Relaxed structures from a DFT study of N on O's site in amorphous InGaZnO4

They can include metastable forms and reference structures, such as a clean host or a free molecule. Learned potentials proposed many of the starting structures, and made any amorphous part.

A periodic cell (Ga24In24NO95Zn24, charge -1), relaxed in HSE06:
168
Lattice="12.9318 0 0 0 12.9318 0 0 0 12.9318" pbc="T T T"
O 10.544 7.825 0.017
O 11.094 1.641 0.105
In 7.758 3.512 0.158
O 4.625 8.628 0.178
Zn 2.722 9.006 0.173
O 0.155 6.325 0.312
Zn 11.159 6.058 0.396
In 6.378 7.164 0.389
O 7.918 1.403 0.511
O 1.599 11.932 0.492
O 2.522 1.567 0.622
Ga 3.292 5.48 0.696
O 7.763 5.562 0.721
O 5.018 0.975 0.845
Ga 1.416 3.002 0.882
Ga 0.219 10.839 1.034
O 1.117 9.191 1.084
In 5.582 10.211 1.184
O 4.932 5.844 1.336
In 11.004 3.256 1.526
Ga 0.554 7.539 1.613
Ga 8.643 11.577 1.589
Zn 10.418 8.618 1.748
O 2.265 4.34 1.825
Zn 2.672 12.841 1.771
O 6.812 8.671 1.909
O 6.823 11.821 1.948
O 0.011 2.639 1.986
O 8.929 3.35 2.005
O 10.836 5.328 2.235
O 4.051 11.313 2.332
O 9.528 10.185 2.394
O 1.933 6.711 2.5
O 9.597 12.877 2.503
In 8.722 5.451 2.551
In 8.374 1.514 2.797
O 12.165 8.092 2.797
O 12.565 11.053 2.754
In 5.274 0.142 2.932
Zn 5.303 5.392 3.105
O 9.367 7.434 3.086
O 6.418 1.828 3.259
O 3.087 0.77 3.417
Ga 1.479 5.004 3.383
Zn 10.847 11.663 3.461
In 8.024 8.976 3.552
Ga 12.904 2.339 3.827
O 11.109 2.728 3.831
O 7.108 5.035 3.837
O 2.369 9.119 3.836
Zn 0.365 9.604 3.816
Ga 2.9 7.405 3.928
Zn 3.249 2.607 4.023
In 11.162 6.571 3.955
O 4.673 7.017 4.011
Ga 3.625 10.492 3.961
O 1.474 3.318 4.23
O 4.539 3.948 4.247
O 12.843 5.423 4.358
O 5.251 9.771 4.364
O 0.25 0.727 4.625
In 6.415 3.178 4.842
O 9.467 5.165 4.932
O 2.379 5.855 4.909
Ga 1.978 0.238 5.019
O 8.507 2.252 5.003
O 8.195 10.36 5.01
O 5.406 12.54 4.983
Ga 10.01 3.34 5.132
O 2.615 11.472 5.121
O 7.238 7.607 5.243
Ga 5.432 8.222 5.331
O 10.66 11.965 5.345
Ga 7.635 5.784 5.567
Zn 6.464 11.031 5.598
O 0.187 9.578 5.71
Zn 4.227 5.566 5.777
O 3.033 1.512 5.899
O 11.217 7.187 5.945
Ga 0.862 5.404 5.987
Zn 12.086 12.843 6.227
O 6.167 4.849 6.321
Ga 9.387 11.098 6.401
O 4.3 7.446 6.534
Zn 8.055 1.219 6.64
Zn 1.554 10.667 6.593
In 4.797 0.602 6.667
O 6.259 2.14 6.695
Ga 12.574 8.192 6.72
O 7.808 12.204 6.829
O 10.524 3.544 6.856
O 0.595 3.817 6.859
O 6.025 9.482 6.935
O 0.973 12.561 6.942
In 10.367 5.661 7.074
O 0.785 6.765 7.168
In 7.838 8.404 7.234
O 9.581 9.38 7.172
O 3.434 4.548 7.277
O 8.399 6.207 7.288
In 2.323 2.777 7.371
In 5.314 3.736 8.003
O 11.725 1.066 8.086
In 4.278 8.879 8.058
O 2.498 9.934 8.057
O 10.29 11.634 8.082
O 4.125 1.937 8.344
In 12.095 3.251 8.316
O 5.156 12.427 8.372
O 12.374 8.674 8.468
O 8.534 1.141 8.662
O 11.468 5.288 8.723
Zn 10.739 9.781 8.737
Zn 2.815 5.739 8.815
In 0.621 0.159 8.927
Ga 10.226 0.311 8.924
In 7.153 12.307 8.855
O 1.229 2.24 9.058
Zn 12.917 6.506 9.063
O 7.331 7.789 9.137
Zn 7.803 5.902 9.267
O 3.259 7.505 9.268
O 6.741 4.177 9.507
In 1.244 9.43 9.644
O 0.156 11.235 9.743
Ga 4.44 0.716 9.761
O 4.086 4.366 9.775
Zn 7.537 2.328 10.004
O 5.15 9.375 10.005
O 7.736 10.729 9.954
N 1.288 5.371 10.096
O 11.266 2.972 10.23
O 3.128 12.37 10.285
Ga 6.939 9.113 10.354
O 6.296 0.767 10.482
O 9.266 5.861 10.546
O 10.195 9.324 10.585
In 2.221 3.55 10.653
O 10.254 12.75 10.725
Ga 10.082 4.263 10.941
O 0.257 7.97 10.887
Zn 4.135 10.826 10.949
Ga 5.418 4.595 10.985
O 0.165 0.647 11.085
O 3.548 1.801 11.122
In 4.109 7.779 11.098
O 2.683 9.534 11.238
Zn 9.263 10.914 11.164
Zn 12.006 11.899 11.225
O 8.729 3.021 11.313
Zn 9.235 7.634 11.418
O 5.593 6.337 11.456
Ga 1.071 6.45 11.61
Ga 12.149 2.198 11.654
Zn 11.735 8.911 11.755
In 2.079 0.312 11.858
O 7.527 8.425 11.948
O 0.701 3.167 12.141
O 5.88 3.294 12.206
O 5.414 11.298 12.331
Zn 9.521 0.787 12.397
O 3.372 4.017 12.486
O 2.68 6.846 12.51
In 6.535 0.048 12.619
O 10.816 4.362 12.614
O 11.892 10.66 12.668
O 8.584 11.862 12.706
Ga 4.274 2.363 12.796
